Relaxed surfaces of Zr (P63/mmc)

Miller indices refer to the conventional cell with roughly a = 3.2 Å, c = 5.2 Å. A slab's termination, or an adsorbate's site, needn't be the most stable one. Unless it was free, the lattice is the bulk crystal's, which may come from another functional.

A (10-11) slab (Zr8), relaxed in r2SCAN:
8
Lattice="3.2455 0 0 1.6228 5.8693 0 0 0 22.8136" pbc="T T F"
Zr 3.246 2.413 7.607
Zr 1.623 5.068 8.011
Zr 1.623 1.17 9.926
Zr 3.246 3.865 10.354
Zr 1.623 5.667 12.459
Zr 1.623 2.493 12.887
Zr 3.246 4.464 14.803
Zr 3.246 1.249 15.207

A (10-11) slab with F added as an adsorbate (FZr16), relaxed in r2SCAN with the first 8 atoms held:
17
Lattice="1.6228 5.8693 0 -6.491 0 0 0 0 22.8136" pbc="T T F"
Zr -3.246 2.413 6.357
Zr 0 2.413 6.357
Zr -4.868 5.068 6.761
Zr -1.623 5.068 6.761
Zr -4.868 1.17 8.676
Zr -1.623 1.17 8.676
Zr -3.246 3.865 9.104
Zr 0 3.865 9.104
Zr -1.627 5.626 11.237
Zr -4.868 5.667 11.245
Zr -4.872 2.516 11.579
Zr -1.615 2.46 11.649
Zr -3.278 4.402 13.512
Zr 0.034 4.397 13.552
Zr -3.278 1.271 13.944
Zr 0.025 1.294 13.968
F -1.636 0.363 15.053

A (10-11) slab with F added as an adsorbate (FZr16), relaxed in r2SCAN with the first 8 atoms held:
17
Lattice="1.6228 5.8693 0 -6.491 0 0 0 0 22.8136" pbc="T T F"
Zr -3.246 2.413 6.357
Zr 0 2.413 6.357
Zr -4.868 5.068 6.761
Zr -1.623 5.068 6.761
Zr -4.868 1.17 8.676
Zr -1.623 1.17 8.676
Zr -3.246 3.865 9.104
Zr 0 3.865 9.104
Zr -4.847 5.651 11.174
Zr -1.641 5.674 11.237
Zr -4.863 2.492 11.619
Zr -1.659 2.488 11.636
Zr -0.012 4.454 13.497
Zr -3.231 4.406 13.759
Zr -0.02 1.183 13.886
Zr -3.308 1.293 14.069
F -3.26 2.977 15.371

A (11-20) slab (Zr12), relaxed in r2SCAN:
12
Lattice="5.1526 0 0 0 5.6214 0 0 0 23.1138" pbc="T T F"
Zr 1.288 1.732 7.643
Zr 3.864 3.889 7.643
Zr 3.864 0.901 9.156
Zr 1.288 4.72 9.156
Zr 1.288 1.855 10.748
Zr 3.864 3.767 10.748
Zr 3.864 0.956 12.366
Zr 1.288 4.665 12.366
Zr 1.288 1.91 13.958
Zr 3.864 3.712 13.958
Zr 3.864 1.079 15.471
Zr 1.288 4.543 15.471

A (11-20) slab with F added as an adsorbate (FZr24), relaxed in r2SCAN with the first 12 atoms held:
25
Lattice="5.1526 5.6214 0 -5.1526 5.6214 0 0 0 23.1138" pbc="T T F"
Zr 1.288 1.732 6.393
Zr -1.288 3.889 6.393
Zr 1.288 7.354 6.393
Zr -1.288 9.511 6.393
Zr -3.864 4.72 7.906
Zr 1.288 4.72 7.906
Zr -1.288 6.523 7.906
Zr 3.864 6.523 7.906
Zr 1.288 1.855 9.498
Zr -1.288 3.767 9.498
Zr 1.288 7.476 9.498
Zr -1.288 9.388 9.498
Zr -3.835 4.669 11.121
Zr 1.292 4.673 11.107
Zr -1.292 6.57 11.107
Zr 3.835 6.574 11.121
Zr 1.283 1.919 12.661
Zr -1.277 3.724 12.746
Zr 1.277 7.518 12.746
Zr -1.283 9.323 12.661
Zr 1.345 4.53 14.19
Zr -1.345 6.713 14.19
Zr -3.792 4.688 14.342
Zr 3.792 6.555 14.342
F 0 0 15.727

A (11-20) slab with F added as an adsorbate (FZr24), relaxed in r2SCAN with the first 12 atoms held:
25
Lattice="5.1526 5.6214 0 -5.1526 5.6214 0 0 0 23.1138" pbc="T T F"
Zr 1.288 1.732 6.393
Zr -1.288 3.889 6.393
Zr 1.288 7.354 6.393
Zr -1.288 9.511 6.393
Zr -3.864 4.72 7.906
Zr 1.288 4.72 7.906
Zr -1.288 6.523 7.906
Zr 3.864 6.523 7.906
Zr 1.288 1.855 9.498
Zr -1.288 3.767 9.498
Zr 1.288 7.476 9.498
Zr -1.288 9.388 9.498
Zr -3.856 4.66 11.144
Zr 1.289 4.654 11.12
Zr -1.289 6.528 11.149
Zr 3.859 6.606 11.082
Zr -1.261 9.305 12.544
Zr 1.26 1.924 12.728
Zr -1.277 3.779 12.83
Zr 1.295 7.505 12.752
Zr 3.874 6.572 14.149
Zr 1.633 4.556 14.222
Zr -1.384 6.897 14.248
Zr -4.01 4.503 14.263
F -1.88 4.855 14.86

A (11-20) slab with F added as an adsorbate (FZr24), relaxed in r2SCAN with the first 12 atoms held:
25
Lattice="5.1526 5.6214 0 -5.1526 5.6214 0 0 0 23.1138" pbc="T T F"
Zr 1.288 1.732 6.393
Zr -1.288 3.889 6.393
Zr 1.288 7.354 6.393
Zr -1.288 9.511 6.393
Zr -3.864 4.72 7.906
Zr 1.288 4.72 7.906
Zr -1.288 6.523 7.906
Zr 3.864 6.523 7.906
Zr 1.288 1.855 9.498
Zr -1.288 3.767 9.498
Zr 1.288 7.476 9.498
Zr -1.288 9.388 9.498
Zr -3.866 4.655 11.112
Zr 1.29 4.655 11.112
Zr -1.288 6.587 11.114
Zr 3.864 6.574 11.126
Zr 1.287 1.883 12.711
Zr -1.288 3.751 12.7
Zr 1.289 7.504 12.711
Zr -1.288 9.356 12.724
Zr -3.835 4.525 14.22
Zr 1.259 4.525 14.22
Zr -1.288 6.697 14.214
Zr 3.864 6.677 14.461
F 3.864 7.013 16.359

A (11-22) slab (Zr14), relaxed in r2SCAN:
14
Lattice="5.6214 0 0 0 6.0895 0 0 0 23.2384" pbc="T T F"
Zr 1.829 1.053 7.691
Zr 0.981 4.098 7.691
Zr 4.784 0.124 8.884
Zr 3.648 3.169 8.884
Zr 0.893 2.519 10.22
Zr 1.918 5.564 10.22
Zr 3.828 1.54 11.619
Zr 4.604 4.585 11.619
Zr 0.893 0.561 13.018
Zr 1.918 3.606 13.018
Zr 4.784 2.956 14.355
Zr 3.648 6.001 14.355
Zr 1.829 2.027 15.547
Zr 0.981 5.072 15.547

A (11-22) slab with F added as an adsorbate (FZr28), relaxed in r2SCAN with the first 16 atoms held:
29
Lattice="5.6214 6.0895 0 -5.6214 6.0895 0 0 0 23.2384" pbc="T T F"
Zr 0.981 4.098 6.441
Zr -3.792 7.143 6.441
Zr 1.829 7.143 6.441
Zr 0.981 10.188 6.441
Zr -1.973 3.169 7.634
Zr -0.838 6.214 7.634
Zr 4.784 6.214 7.634
Zr -1.973 9.259 7.634
Zr 0.893 2.519 8.97
Zr -3.703 5.564 8.97
Zr 1.918 5.564 8.97
Zr 0.893 8.609 8.97
Zr -1.017 4.585 10.369
Zr -1.794 7.63 10.369
Zr 3.828 7.63 10.369
Zr -1.017 10.674 10.369
Zr 1.881 3.623 11.74
Zr -4.712 6.664 11.79
Zr 0.924 6.695 11.773
Zr 1.904 9.724 11.83
Zr -0.854 2.894 13.106
Zr 3.655 5.977 13.103
Zr -1.924 6.053 13.095
Zr -0.882 9.087 13.052
Zr 1.847 2.084 14.299
Zr 1.002 5.063 14.29
Zr -4.598 5.085 14.424
Zr 1.777 8.16 14.413
F 1.571 9.714 15.866

A (11-22) slab with F added as an adsorbate (FZr28), relaxed in r2SCAN with the first 16 atoms held:
29
Lattice="5.6214 6.0895 0 -5.6214 6.0895 0 0 0 23.2384" pbc="T T F"
Zr 0.981 4.098 6.441
Zr -3.792 7.143 6.441
Zr 1.829 7.143 6.441
Zr 0.981 10.188 6.441
Zr -1.973 3.169 7.634
Zr -0.838 6.214 7.634
Zr 4.784 6.214 7.634
Zr -1.973 9.259 7.634
Zr 0.893 2.519 8.97
Zr -3.703 5.564 8.97
Zr 1.918 5.564 8.97
Zr 0.893 8.609 8.97
Zr -1.017 4.585 10.369
Zr -1.794 7.63 10.369
Zr 3.828 7.63 10.369
Zr -1.017 10.674 10.369
Zr 0.92 6.649 11.735
Zr 1.953 3.579 11.791
Zr -4.731 6.616 11.798
Zr 1.903 9.711 11.778
Zr -1.902 6.089 13.015
Zr -0.884 2.964 13.063
Zr -0.778 9.012 13.125
Zr 3.695 5.963 13.219
Zr 1.771 1.983 14.299
Zr 0.9 5.077 14.264
Zr 1.898 8.073 14.277
Zr -4.395 5.037 14.357
F -0.872 10.762 14.676
